Relaxed point defects in O3La3Se2Cu (P4/nmm)

Each is one defect in a periodic cell, named by the atoms that it adds and removes. Nearby atoms may have rearranged, and its site needn't be the most stable one. Unless it was free, the lattice is the bulk crystal's, which may come from another functional.

One O vacancy (Cu10La30O29Se20, charge +2), relaxed in r2SCAN:
89
Lattice="8.072 -4.036 0 4.036 8.072 0 0 0 21.6213" pbc="T T T"
O 9.082 3.026 0.01
O 3.025 5.045 0.01
O 7.065 5.043 0.01
La 1.021 1.003 1.175
La 5.034 1.012 1.176
La 9.077 1.008 1.208
La 5.045 5.044 1.21
La 9.084 5.044 1.209
Se 7.068 -1.013 3.234
Se 3.02 -0.968 3.283
Se 3.042 2.985 3.285
Se 7.068 3.031 3.264
Se 11.106 3.016 3.264
La 0.834 1.021 4.975
La 5.228 0.991 4.974
La 9.179 0.994 5.135
La 8.991 5.053 5.133
La 5.051 5.043 5.152
O 7.012 -2.971 6.317
O 7.122 0.947 6.318
O 9.247 -1.139 6.377
O 4.889 -0.885 6.377
O 4.927 2.868 6.365
O 9.086 3.024 6.372
O 7.008 4.991 6.444
O 3.093 5.093 6.443
O 5.173 7.217 6.366
La 7.067 -1.012 7.607
La 7.058 2.947 7.623
La 11.113 3.101 7.625
La 3.014 -1.174 7.786
La 3.051 3.186 7.786
Se 1.062 1.028 9.248
Se 4.998 0.989 9.25
Se 9.065 1.017 9.292
Se 5.048 5.044 9.338
Se 9.103 5.031 9.293
Cu 7.098 -3.028 10.809
Cu 5.033 -0.991 10.8
Cu 9.093 -1.028 10.8
Cu 3.025 1.008 10.84
Cu 7.033 1.007 10.808
Cu 5.041 2.962 10.804
Cu 9.083 3.023 10.817
Cu 7.092 5.028 10.819
Cu 3.002 5.061 10.818
Cu 5.053 7.129 10.804
Se 7.064 -1.01 12.236
Se 3.025 -1.018 12.26
Se 3.032 3.034 12.259
Se 7.059 3.02 12.25
Se 11.108 3.032 12.25
La 1.012 1.008 14.02
La 5.046 1.008 14.02
La 9.083 1.008 14.019
La 5.047 5.044 14.02
La 9.083 5.043 14.019
O 7.065 -3.027 15.243
O 5.048 -1.011 15.239
O 9.081 -1.009 15.239
O 3.029 1.008 15.247
O 7.065 1.007 15.243
O 5.047 3.026 15.243
O 9.083 3.026 15.239
O 3.029 5.045 15.248
O 7.065 5.043 15.248
O 5.047 7.062 15.242
La 3.031 -1.008 16.489
La 7.065 -1.01 16.491
La 3.026 3.026 16.488
La 7.066 3.024 16.489
La 11.1 3.029 16.489
Se 1.01 1.009 18.444
Se 5.047 1.007 18.445
Se 9.08 1.015 18.445
Se 5.045 5.043 18.445
Se 9.084 5.038 18.445
La 3.028 -1.022 20.351
La 7.063 -1.01 20.359
La 3.025 3.038 20.351
La 7.066 3.028 20.367
La 11.096 3.023 20.365
O 7.063 -3.029 21.617
O 5.043 -1.015 21.618
O 9.083 -1.006 21.619
O 3.028 1.008 21.59
O 7.064 1.008 21.617
O 5.042 3.032 21.616
O 5.048 7.055 21.616

One O vacancy (Cu10La30O29Se20, charge +1, atomic moments summing to 0.4 μB), relaxed in r2SCAN:
89
Lattice="8.072 -4.036 0 4.036 8.072 0 0 0 21.6213" pbc="T T T"
O 5.045 -1.013 0.002
O 9.082 -1.01 0.001
O 5.044 3.028 0
O 9.082 3.025 0.008
O 3.027 5.043 0.007
O 7.065 5.043 0.008
O 5.047 7.058 0.001
La 1.013 1.004 1.209
La 5.042 1.01 1.208
La 9.079 1.004 1.221
La 5.045 5.043 1.224
La 9.084 5.044 1.222
Se 3.025 -0.987 3.244
Se 7.065 -1.011 3.212
Se 3.033 3.002 3.244
Se 7.06 3.031 3.221
Se 11.106 3.021 3.221
La 0.924 1.014 5.057
La 5.136 1 5.059
La 9.123 1.003 5.127
La 5.049 5.045 5.135
La 9.044 5.048 5.128
O 7.043 -3.003 6.343
O 7.09 0.981 6.344
O 9.161 -1.069 6.367
O 4.972 -0.953 6.368
O 4.989 2.952 6.36
O 9.084 3.025 6.364
O 7.038 5.018 6.397
O 3.059 5.068 6.397
O 5.109 7.136 6.361
La 7.067 -1.011 7.603
La 7.062 2.993 7.616
La 11.108 3.058 7.615
La 3.023 -1.105 7.699
La 3.039 3.118 7.698
Se 1.045 1.018 9.267
Se 5.015 0.997 9.268
Se 9.071 1.01 9.306
Se 5.046 5.043 9.328
Se 9.098 5.039 9.308
Cu 7.101 -3.034 10.798
Cu 5.031 -0.992 10.802
Cu 9.095 -1.028 10.802
Cu 3.029 1.008 10.823
Cu 7.035 1.012 10.798
Cu 5.041 2.98 10.801
Cu 9.084 3.024 10.811
Cu 7.084 5.029 10.809
Cu 3.008 5.06 10.809
Cu 5.053 7.107 10.801
Se 3.024 -1.014 12.276
Se 7.064 -1.01 12.258
Se 3.033 3.03 12.274
Se 7.062 3.021 12.27
Se 11.106 3.031 12.27
La 1.012 1.008 14.014
La 5.047 1.008 14.014
La 9.083 1.008 14.013
La 5.048 5.045 14.014
La 9.085 5.043 14.014
O 5.048 -1.011 15.244
O 9.083 -1.01 15.243
O 7.066 1.007 15.249
O 5.047 3.026 15.246
O 9.083 3.025 15.245
O 5.047 7.062 15.247
O 7.065 -3.028 15.25
O 3.029 1.008 15.251
O 3.029 5.044 15.252
O 7.066 5.044 15.252
La 3.03 -1.009 16.49
La 7.066 -1.01 16.489
La 3.029 3.025 16.49
La 7.066 3.025 16.49
La 11.1 3.026 16.491
Se 1.013 1.011 18.441
Se 5.046 1.004 18.442
Se 9.079 1.011 18.442
Se 5.045 5.044 18.444
Se 9.086 5.04 18.442
La 3.029 -1.016 20.373
La 7.063 -1.011 20.375
La 3.027 3.031 20.372
La 7.065 3.027 20.378
La 11.099 3.023 20.378
O 7.063 -3.03 21.619
O 3.028 1.008 21.611
O 7.065 1.008 21.618

One Se vacancy (Cu10La30O30Se19, charge +2), relaxed in r2SCAN:
89
Lattice="8.072 -4.036 0 4.036 8.072 0 0 0 21.6213" pbc="T T T"
O 7.077 -3.048 0.016
O 9.07 -1.025 0.014
O 3.018 1.017 0.018
O 5.058 7.066 0.016
O 5.046 -1.013 0.104
O 7.036 1.024 0.055
O 5.063 3.047 0.055
O 9.063 2.989 0.055
O 3.027 5.038 0.104
O 7.092 5.019 0.055
La 1.012 1.003 1.307
La 5.029 1.027 1.342
La 9.058 0.979 1.344
La 9.103 5.014 1.334
La 5.068 5.055 1.338
Se 3.019 -1.008 3.175
Se 7.063 -1.016 3.175
Se 3.028 3.023 3.177
Se 7.063 3.033 3.19
Se 11.102 3.026 3.174
La 1.008 1.014 5.176
La 5.045 1.013 5.183
La 9.079 1.014 5.182
La 5.042 5.047 5.179
La 9.077 5.048 5.184
O 7.062 -3.023 6.398
O 5.043 -1.006 6.4
O 9.079 -1.006 6.394
O 3.025 1.012 6.399
O 7.062 1.012 6.405
O 5.043 3.03 6.398
O 9.08 3.031 6.398
O 3.026 5.048 6.404
O 7.059 5.048 6.402
O 5.043 7.066 6.39
La 3.021 -1.006 7.64
La 7.062 -1.008 7.642
La 3.025 3.029 7.641
La 7.061 3.032 7.644
La 11.101 3.031 7.64
Se 1.002 1.011 9.333
Se 5.045 1.008 9.335
Se 9.082 1.007 9.332
Se 9.08 5.054 9.333
Se 5.043 5.045 9.351
Cu 7.047 -3.042 10.796
Cu 5.03 -0.993 10.795
Cu 9.092 -1.023 10.793
Cu 3.018 1.023 10.786
Cu 7.078 1.022 10.79
Cu 5.032 3.011 10.791
Cu 9.087 3.028 10.775
Cu 7.078 5.034 10.791
Cu 3.011 5.058 10.795
Cu 5.058 7.078 10.793
Se 3.025 -1.001 12.278
Se 7.063 -1.009 12.271
Se 3.027 3.032 12.282
Se 7.068 3.03 12.27
Se 11.099 3.027 12.281
La 1.009 1.014 13.911
La 5.029 1.034 13.878
La 9.059 0.995 13.879
La 9.101 5.027 13.879
La 5.067 5.065 13.877
O 5.047 -1.006 15.121
O 3.029 5.049 15.125
O 7.075 -3.036 15.212
O 9.069 -1.014 15.21
O 3.016 1.027 15.212
O 7.035 1.033 15.175
O 9.064 3.003 15.171
O 5.065 3.058 15.168
O 7.093 5.028 15.172
O 5.059 7.076 15.208
La 3.074 -1.036 16.344
La 7.018 -0.975 16.347
La 11.067 2.984 16.345
La 3.062 3.078 16.345
La 7.064 3.032 16.367
Se 9.016 0.696 18.433
Se 4.679 1.059 18.431
Se 9.45 4.996 18.428
Se 5.117 5.349 18.43
La 3.073 -1.046 20.501
La 7.018 -0.984 20.503
La 7.062 3.022 20.483
La 11.067 2.972 20.5
La 3.062 3.068 20.501

One Se vacancy (Cu10La30O30Se19, charge -2, atomic moments summing to 1 μB), loosely relaxed in r2SCAN:
89
Lattice="8.072 -4.036 0 4.036 8.072 0 0 0 21.6213" pbc="T T T"
O 7.07 -3.042 0.011
O 5.051 -1.024 0.015
O 9.086 -1.024 0.013
O 3.034 0.995 0.005
O 7.067 0.995 0.014
O 5.051 3.013 0.012
O 9.086 3.011 0.02
O 3.03 5.032 0.013
O 7.069 5.028 0.014
O 5.047 7.049 0.01
La 1.015 0.994 1.257
La 5.046 0.994 1.262
La 9.083 0.992 1.263
La 5.047 5.03 1.256
La 9.085 5.03 1.262
Se 3.07 -1.028 3.163
Se 7.116 -1.021 3.166
Se 3.075 3.025 3.17
Se 7.12 3.027 3.173
Se 11.152 3.017 3.175
La 1.128 1.016 5.219
La 5.191 0.997 5.193
La 9.213 1.028 5.222
La 5.162 5.042 5.209
La 9.212 5.05 5.235
O 3.165 1.007 6.349
O 7.189 -3.019 6.447
O 5.178 -1.009 6.421
O 9.205 -0.993 6.395
O 7.192 1.016 6.414
O 5.172 3.019 6.391
O 9.2 3.038 6.429
O 7.175 5.04 6.411
O 3.147 5.053 6.424
O 5.164 7.058 6.387
La 3.135 -0.986 7.696
La 7.219 -0.998 7.731
La 3.138 3.004 7.696
La 7.173 3.021 7.691
La 11.259 3.046 7.728
Cu 1.265 1.005 9.356
Se 5.115 1.002 9.359
Se 9.161 1.09 9.366
Se 5.132 4.993 9.351
Se 9.19 5.062 9.378
Cu 7.36 -2.989 10.688
Cu 9.012 -1.045 10.67
Cu 4.896 7.111 10.694
Cu 5.019 -0.989 10.839
Cu 7.124 0.925 10.818
Cu 4.99 2.993 10.831
Cu 7.135 5.084 10.845
Cu 9.05 3.092 10.861
Cu 3.104 5.057 10.861
Se 2.957 -1.007 12.262
Se 2.963 3.032 12.263
Se 7.031 3.014 12.305
Se 6.998 -0.99 12.381
Se 11.019 3.017 12.362
La 0.965 1.012 13.901
La 4.981 1.009 13.946
La 4.984 5.043 13.949
La 9.043 1.005 13.972
La 9.005 5.051 13.969
O 7.012 -3.021 15.224
O 9.036 -1.016 15.233
O 2.97 1.008 15.225
O 4.992 3.023 15.235
O 4.994 7.071 15.216
O 4.982 -1.007 15.251
O 7.008 1.011 15.259
O 9.025 3.03 15.264
O 2.98 5.045 15.282
O 7 5.041 15.262
La 2.96 -1.003 16.441
La 7.012 -1.012 16.439
La 2.973 3.018 16.444
La 11.054 3.043 16.442
La 7.002 3.023 16.457
Se 0.994 0.999 18.456
Se 5.006 1.002 18.461
Se 9.063 0.999 18.455
Se 5.028 5.035 18.46
Se 9.067 5.037 18.459
La 3.035 -1.029 20.4
La 7.067 -1.021 20.395
La 3.032 3.016 20.397
La 7.073 3.011 20.398
La 11.098 3.012 20.394

One Se vacancy (Cu10La30O30Se19, charge +1, atomic moments summing to 0.2 μB), loosely relaxed in r2SCAN:
89
Lattice="8.072 -4.036 0 4.036 8.072 0 0 0 21.6213" pbc="T T T"
O 5.045 -1.014 0.04
O 7.045 1.009 0.021
O 5.053 3.04 0.021
O 9.074 3.003 0.023
O 3.028 5.037 0.048
O 7.084 5.033 0.017
La 1.008 0.999 1.255
La 5.03 1.017 1.278
La 9.067 0.988 1.281
La 9.097 5.028 1.28
La 5.063 5.056 1.28
Se 3.028 -1.006 3.187
Se 7.064 -1.006 3.186
Se 3.029 3.026 3.185
Se 7.064 3.026 3.189
Se 11.099 3.018 3.188
La 1.008 1.012 5.137
La 5.045 1.016 5.148
La 9.079 1.018 5.148
La 5.045 5.049 5.145
La 9.076 5.049 5.145
O 7.061 -3.021 6.372
O 5.044 -1.005 6.369
O 9.079 -1.005 6.365
O 3.025 1.012 6.37
O 7.062 1.013 6.378
O 5.044 3.032 6.37
O 9.08 3.033 6.369
O 3.026 5.048 6.375
O 7.06 5.051 6.376
O 5.042 7.067 6.365
La 3.023 -1.004 7.613
La 7.062 -1.005 7.616
La 3.026 3.029 7.614
La 7.063 3.033 7.615
La 11.097 3.031 7.613
Se 1.005 1.01 9.327
Se 5.046 1.009 9.33
Se 9.082 1.008 9.329
Se 5.044 5.042 9.346
Se 9.08 5.053 9.327
Cu 7.048 -3.042 10.807
Cu 5.03 -0.993 10.807
Cu 9.094 -1.025 10.806
Cu 3.021 1.016 10.805
Cu 7.08 1.022 10.806
Cu 5.031 3.009 10.808
Cu 9.087 3.03 10.799
Cu 7.079 5.031 10.804
Cu 3.011 5.058 10.808
Cu 5.06 7.077 10.804
Se 3.026 -1.007 12.296
Se 7.062 -1.009 12.283
Se 3.024 3.03 12.299
Se 7.067 3.028 12.292
Se 11.102 3.03 12.298
La 5.033 1.023 13.946
La 9.067 0.998 13.943
La 9.097 5.036 13.946
La 5.058 5.062 13.945
La 1.009 1.013 13.977
O 5.046 -1.006 15.199
O 9.071 -1.009 15.245
O 3.025 1.019 15.25
O 7.045 1.018 15.225
O 5.053 3.048 15.217
O 9.074 3.011 15.218
O 3.026 5.047 15.198
O 7.082 5.041 15.223
O 5.055 7.069 15.243
O 7.067 -3.031 15.251
La 3.053 -1.023 16.438
La 7.037 -0.988 16.441
La 7.064 3.03 16.44
La 11.081 3.004 16.435
La 3.046 3.056 16.435
Se 9.041 0.859 18.433
Se 4.897 1.052 18.436
Se 9.227 5.002 18.43
Se 5.092 5.185 18.433
La 3.053 -1.031 20.437
La 7.037 -0.997 20.438
La 3.047 3.049 20.436
La 7.064 3.019 20.437
La 11.08 2.99 20.441
O 7.067 -3.042 21.615
O 9.073 -1.02 21.618
O 3.023 1.013 21.616
O 5.055 7.061 21.616

One Se vacancy (Cu10La30O30Se19, charge -1, atomic moments summing to 0.5 μB), relaxed in r2SCAN:
89
Lattice="8.072 -4.036 0 4.036 8.072 0 0 0 21.6213" pbc="T T T"
O 7.063 -3.033 0.012
O 5.045 -1.013 0.014
O 9.08 -1.013 0.015
O 3.028 1.006 0.011
O 7.063 1.004 0.008
O 5.046 3.023 0.009
O 9.082 3.022 0.013
O 3.027 5.041 0.011
O 7.063 5.041 0.008
O 5.045 7.059 0.012
La 5.046 1.008 1.25
La 5.046 5.04 1.25
La 1.01 1.003 1.253
La 9.081 1.005 1.251
La 9.079 5.04 1.25
Se 3.03 -1.01 3.213
Se 7.064 -1.016 3.208
Se 3.028 3.019 3.209
Se 7.067 3.023 3.202
Se 11.1 3.029 3.208
La 1.016 1.005 5.212
La 5.026 1.004 5.211
La 9.086 1.01 5.197
La 5.049 5.038 5.193
La 9.109 5.04 5.213
O 5.051 -1.014 6.426
O 9.078 -1.013 6.443
O 7.058 1.017 6.41
O 5.045 3.022 6.408
O 9.09 3.025 6.411
O 3.032 5.042 6.408
O 7.077 5.028 6.41
O 5.058 7.059 6.444
O 7.094 -3.028 6.458
O 3.007 1.001 6.459
La 3.035 -1.042 7.698
La 7.068 -0.984 7.698
La 3.021 3.038 7.698
La 7.066 3.023 7.673
La 11.115 3.009 7.699
Se 9.021 1.104 9.339
Se 5.103 4.948 9.335
Se 4.825 0.995 9.41
Se 9.324 5.071 9.417
Cu 2.231 0.996 10.133
Cu 7.868 -3.014 10.153
Cu 9.112 -0.988 10.648
Cu 5.025 7.032 10.642
Cu 6.953 0.986 10.823
Cu 9.071 3.087 10.848
Cu 3.007 5.062 10.816
Cu 7.197 5.07 10.814
Cu 5.032 -0.993 10.884
Cu 5.034 2.989 10.853
Se 2.986 -1.025 12.274
Se 7.094 -0.999 12.274
Se 3.003 3.044 12.276
Se 7.06 3.028 12.289
Se 11.117 3.022 12.269
La 1.009 1.007 13.924
La 5.048 0.998 13.955
La 9.096 1.001 13.962
La 5.031 5.048 13.96
La 9.08 5.049 13.956
O 7.067 -3.025 15.213
O 5.045 -1.012 15.222
O 9.086 -1.02 15.219
O 3.025 1.001 15.213
O 7.065 1.007 15.239
O 5.045 3.016 15.22
O 9.083 3.031 15.223
O 7.062 5.04 15.24
O 5.042 7.069 15.219
O 3.028 5.043 15.268
La 3.021 -1.011 16.435
La 7.071 -1.014 16.435
La 3.028 3.013 16.441
La 7.064 3.023 16.441
La 11.1 3.036 16.444
Se 1.01 1.008 18.458
Se 5.042 1.001 18.461
Se 9.074 1.004 18.462
Se 5.05 5.041 18.466
Se 9.084 5.043 18.459
La 3.028 -1.012 20.387
La 7.064 -1.015 20.387
La 3.025 3.023 20.388
La 7.066 3.022 20.386
La 11.097 3.023 20.385

One La vacancy (Cu10La29O30Se20, charge -3), loosely relaxed in r2SCAN:
89
Lattice="8.072 -4.036 0 4.036 8.072 0 0 0 21.6213" pbc="T T T"
O 5.053 -1.014 0.117
O 6.994 1.022 0.074
O 9.073 2.943 0.074
O 5.071 3.098 0.072
O 3.036 5.04 0.113
O 7.149 5.021 0.073
La 9.064 0.893 1.265
La 4.942 1.031 1.265
La 9.201 5.012 1.262
La 5.081 5.147 1.264
Se 3.08 -1.089 3.346
Se 7.008 -0.933 3.343
Se 7.067 3.026 3.328
Se 11.021 2.972 3.343
Se 3.108 3.086 3.344
La 1.01 1.01 4.94
La 5.055 1.011 5.102
La 9.079 1.022 5.101
La 5.043 5.033 5.101
La 9.067 5.047 5.104
O 7.082 -3.024 6.333
O 9.082 -1.027 6.327
O 3.006 1.008 6.336
O 5.041 7.083 6.327
O 5.043 -1.007 6.406
O 7.065 1.015 6.414
O 5.048 3.024 6.409
O 9.075 3.032 6.406
O 3.026 5.046 6.411
O 7.057 5.042 6.414
La 3.004 -0.99 7.553
La 7.081 -1.026 7.551
La 3.007 3.01 7.553
La 7.063 3.029 7.61
La 11.116 3.047 7.552
Se 1.007 1.009 9.33
Se 5.039 1.007 9.335
Se 9.083 1 9.333
Se 5.044 5.05 9.349
Se 9.087 5.051 9.333
Cu 7.049 -3.043 10.812
Cu 5.029 -0.994 10.807
Cu 9.097 -1.024 10.81
Cu 3.023 1.011 10.812
Cu 7.08 1.024 10.807
Cu 5.029 3.01 10.807
Cu 9.089 3.03 10.803
Cu 7.079 5.03 10.807
Cu 3.012 5.061 10.807
Cu 5.062 7.078 10.808
Se 3.028 -1.011 12.302
Se 7.063 -1.008 12.285
Se 3.025 3.03 12.303
Se 7.064 3.027 12.297
Se 11.103 3.029 12.303
La 1.009 1.01 14.022
La 5.045 1.009 14.022
La 9.079 1.013 14.022
La 5.043 5.044 14.024
La 9.079 5.046 14.022
O 7.061 -3.024 15.231
O 5.044 -1.008 15.229
O 9.081 -1.006 15.224
O 3.028 1.009 15.233
O 7.063 1.009 15.234
O 5.042 3.026 15.228
O 9.081 3.031 15.228
O 3.025 5.047 15.236
O 7.06 5.047 15.235
O 5.043 7.063 15.226
La 3.025 -1.011 16.513
La 7.063 -1.005 16.511
La 3.026 3.028 16.512
La 7.062 3.028 16.521
La 11.095 3.03 16.513
Se 1.011 1.008 18.296
Se 5.083 1.007 18.309
Se 9.085 1.04 18.305
Se 5.041 5.012 18.31
Se 9.045 5.046 18.306
La 3.041 -0.984 20.459
La 7.067 -1.046 20.462
La 3.003 3.026 20.459
La 7.074 3.021 20.509
La 11.142 3.016 20.458
O 6.89 -3.058 21.444
O 9.063 -0.831 21.446
O 3.217 1.029 21.444
O 5.08 6.874 21.446

One Cu vacancy (Cu9La30O30Se20, charge -1), relaxed in r2SCAN:
89
Lattice="8.072 -4.036 0 4.036 8.072 0 0 0 21.6213" pbc="T T T"
O 5.046 -1.008 0
O 9.08 -1.009 0.002
O 5.045 3.028 -0.002
O 9.081 3.026 -0.001
O 3.027 5.045 -0.002
O 5.044 7.062 -0.002
La 1.009 1.006 1.238
La 5.045 1.012 1.237
La 9.081 1.01 1.239
La 5.046 5.045 1.241
La 9.079 5.044 1.236
Se 3.025 -1.009 3.172
Se 7.062 -1.013 3.168
Se 3.028 3.022 3.171
Se 7.063 3.028 3.172
Se 11.097 3.023 3.174
La 1.009 1.008 5.165
La 5.045 1 5.163
La 9.095 1.003 5.168
La 5.045 5.04 5.171
La 9.069 5.042 5.164
O 7.054 -3.027 6.365
O 5.039 -1.014 6.385
O 9.087 -1.015 6.386
O 3.027 1.003 6.387
O 7.071 1 6.365
O 5.043 3.016 6.38
O 9.081 3.023 6.378
O 3.034 5.038 6.399
O 7.057 5.043 6.397
O 5.046 7.064 6.38
La 7.057 3.005 7.647
La 11.104 3.041 7.649
La 3.024 -1.002 7.664
La 7.062 -1.014 7.654
La 3.03 3.008 7.665
Se 0.985 1.009 9.335
Se 5.068 1.006 9.337
Se 9.091 1.01 9.315
Se 5.04 5.043 9.327
Se 9.064 5.032 9.328
Cu 7.051 -3.032 10.803
Cu 5.025 -0.988 10.811
Cu 9.1 -1.03 10.811
Cu 7.074 1.021 10.804
Cu 5.026 3.007 10.809
Cu 9.094 3.009 10.811
Cu 3.013 5.056 10.817
Cu 7.051 5.053 10.821
Cu 5.066 7.082 10.806
Se 3.026 -1.022 12.283
Se 7.066 -1.006 12.289
Se 3.031 3.049 12.279
Se 7.076 3.022 12.293
Se 11.097 3.037 12.3
La 1.029 1.014 13.95
La 5.035 1.009 13.95
La 9.104 1.005 13.97
La 5.051 5.047 13.963
La 9.069 5.051 13.964
O 7.071 -3.019 15.22
O 5.044 -1.005 15.225
O 9.092 -1.009 15.228
O 3.032 1.011 15.236
O 7.065 1.005 15.222
O 5.049 3.023 15.222
O 9.087 3.029 15.23
O 5.051 7.072 15.222
O 7.064 5.038 15.255
O 3.036 5.055 15.257
La 3.03 -1.009 16.448
La 7.067 -1.008 16.441
La 7.067 3.016 16.447
La 11.106 3.043 16.448
La 3.036 3.029 16.452
Se 1.014 1.01 18.442
Se 5.045 1.005 18.444
Se 9.078 1.01 18.444
Se 5.049 5.046 18.447
Se 9.085 5.044 18.443
La 3.028 -1.008 20.381
La 7.064 -1.009 20.377
La 3.024 3.027 20.381
La 7.063 3.026 20.381
La 11.098 3.027 20.381
O 7.063 -3.027 21.617
O 3.027 1.009 21.619
O 7.063 1.009 21.618
O 7.063 5.045 21.617

One interstitial O atom (Cu10La30O31Se20, charge -2), relaxed in r2SCAN:
91
Lattice="8.072 -4.036 0 4.036 8.072 0 0 0 21.6213" pbc="T T T"
La 9.097 1.006 1.25
La 9.099 5.018 1.222
La 5.089 5.06 1.226
La 0.98 1.015 1.259
La 5.03 1.01 1.258
Se 3.279 -1.521 3.172
Se 7.062 -0.932 3.172
O 1.859 1.01 3.18
Se 7.074 2.835 3.173
Se 10.972 3.116 3.174
Se 3.32 3.518 3.176
La 0.975 1.02 5.094
La 5.027 1.014 5.096
La 9.091 1.01 5.104
La 9.098 5.022 5.127
La 5.083 5.064 5.124
O 5.039 -0.988 6.365
O 9.076 -0.952 6.414
O 3.057 1.023 6.4
O 7.033 1.013 6.364
O 5.055 3.03 6.373
O 9.077 2.988 6.396
O 7.093 5.027 6.427
O 3.039 5.056 6.396
O 5.055 7.037 6.428
O 6.991 -3.025 6.486
La 3.035 -0.998 7.592
La 7.05 -0.992 7.594
La 3.028 3.038 7.582
La 7.063 3.012 7.594
La 11.102 3.018 7.617
Se 1.012 1.014 9.354
Se 5.048 1.011 9.36
Se 9.078 1.009 9.364
Se 5.046 5.041 9.376
Se 9.075 5.049 9.368
Cu 7.05 -3.042 10.818
Cu 5.029 -0.993 10.823
Cu 9.097 -1.024 10.819
Cu 3.023 1.009 10.823
Cu 7.075 1.025 10.825
Cu 5.028 3.013 10.823
Cu 9.078 3.026 10.826
Cu 7.077 5.029 10.825
Cu 3.014 5.061 10.825
Cu 5.062 7.079 10.816
Se 3.026 -1.009 12.327
Se 7.064 -1.009 12.311
Se 3.026 3.029 12.326
Se 7.057 3.025 12.33
Se 11.102 3.03 12.324
La 1.013 1.01 14.012
La 5.044 1.01 14.015
La 9.079 1.01 14.012
La 5.043 5.045 14.012
La 9.08 5.047 14.008
O 7.064 -3.026 15.242
O 5.046 -1.009 15.244
O 9.081 -1.008 15.243
O 5.043 3.028 15.247
O 9.081 3.029 15.24
O 7.061 5.046 15.246
O 5.044 7.063 15.243
O 3.028 1.009 15.256
O 7.063 1.008 15.253
O 3.025 5.047 15.251
La 3.027 -1.011 16.493
La 7.063 -1.012 16.492
La 3.024 3.029 16.497
La 7.064 3.03 16.491
La 11.097 3.031 16.489
Se 9.073 5.049 18.344
Se 1.022 1.013 18.362
Se 5.05 1.008 18.365
Se 9.076 1.014 18.355
Se 5.046 5.037 18.357
La 3.041 -0.998 20.393
La 7.054 -0.995 20.389
La 3.03 3.035 20.404
La 7.066 3.001 20.388
La 11.106 3.013 20.365
O 6.996 -3.03 21.491
O 7.098 5.022 21.541
O 5.058 7.036 21.544
O 5.043 -0.991 21.606
O 9.079 -0.958 21.562
O 3.059 1.02 21.58
O 7.036 1.008 21.616
O 5.06 3.025 21.599
O 9.08 2.982 21.574
O 3.043 5.053 21.581

One interstitial O atom (Cu10La30O31Se20, charge -1, atomic moments summing to 0.8 μB), loosely relaxed in r2SCAN:
91
Lattice="8.072 -4.036 0 4.036 8.072 0 0 0 21.6213" pbc="T T T"
O 5.018 -1.008 0.02
O 9.087 -1.006 0.017
O 7.026 1 0.009
O 5.014 3.004 0.006
O 5.06 7.078 0.004
La 9.06 1.024 1.238
La 5.039 5.043 1.223
La 9.084 5.022 1.233
La 1.078 1.013 1.311
La 4.967 1.001 1.291
Se 7.059 -1.007 3.173
O 2.84 1.029 3.184
Se 7.023 2.854 3.174
Se 11.098 3.185 3.175
Se 3.028 3.585 3.178
Se 7.078 6.51 3.174
La 1.079 1.018 5.039
La 4.969 1.007 5.058
La 9.06 1.027 5.112
La 5.041 5.047 5.127
La 9.087 5.028 5.115
O 5.018 -1.003 6.326
O 9.091 -1.003 6.331
O 7.029 1.004 6.344
O 5.016 3.009 6.342
O 5.062 7.08 6.342
O 7.059 -3.02 6.359
O 3.026 1.012 6.37
O 9.07 3.023 6.376
O 7.058 5.024 6.404
O 3.019 5.068 6.401
La 7.054 -1.01 7.544
La 3.023 -1.016 7.592
La 3.014 3.04 7.593
La 7.039 3.005 7.584
La 11.109 3.051 7.582
Se 1.004 1.012 9.328
Se 5.041 1.008 9.33
Se 9.074 1.006 9.326
Se 5.042 5.045 9.349
Se 9.078 5.05 9.327
Cu 7.046 -3.039 10.807
Cu 5.031 -0.995 10.809
Cu 9.092 -1.021 10.807
Cu 3.021 1.01 10.812
Cu 7.075 1.022 10.809
Cu 5.028 3.009 10.812
Cu 9.079 3.027 10.806
Cu 7.078 5.029 10.811
Cu 3.007 5.062 10.81
Cu 5.061 7.082 10.811
Se 3.027 -1.011 12.31
Se 7.061 -1.009 12.293
Se 3.022 3.031 12.309
Se 7.059 3.025 12.309
Se 11.099 3.029 12.307
La 1.006 1.01 14.017
La 5.044 1.009 14.017
La 9.077 1.009 14.018
La 5.043 5.046 14.015
La 9.08 5.046 14.017
O 7.061 -3.027 15.262
O 5.044 -1.008 15.253
O 9.077 -1.009 15.254
O 3.025 1.01 15.262
O 7.06 1.01 15.263
O 5.043 3.028 15.254
O 9.079 3.028 15.255
O 3.024 5.046 15.261
O 7.061 5.045 15.26
O 5.042 7.063 15.254
La 3.027 -1.008 16.497
La 7.061 -1.008 16.506
La 3.023 3.027 16.497
La 7.062 3.028 16.499
La 11.096 3.028 16.5
Se 1.009 1.01 18.409
Se 5.033 1.008 18.407
Se 9.069 1.002 18.41
Se 5.04 5.043 18.407
Se 9.08 5.05 18.406
La 3.024 -1.021 20.39
La 7.052 -1.014 20.432
La 3.007 3.037 20.391
La 7.036 2.998 20.395
La 11.107 3.051 20.396
O 7.059 -3.023 21.615
O 3.023 1.008 21.606
O 9.068 3.019 21.591
O 7.056 5.019 21.568
O 3.017 5.065 21.573
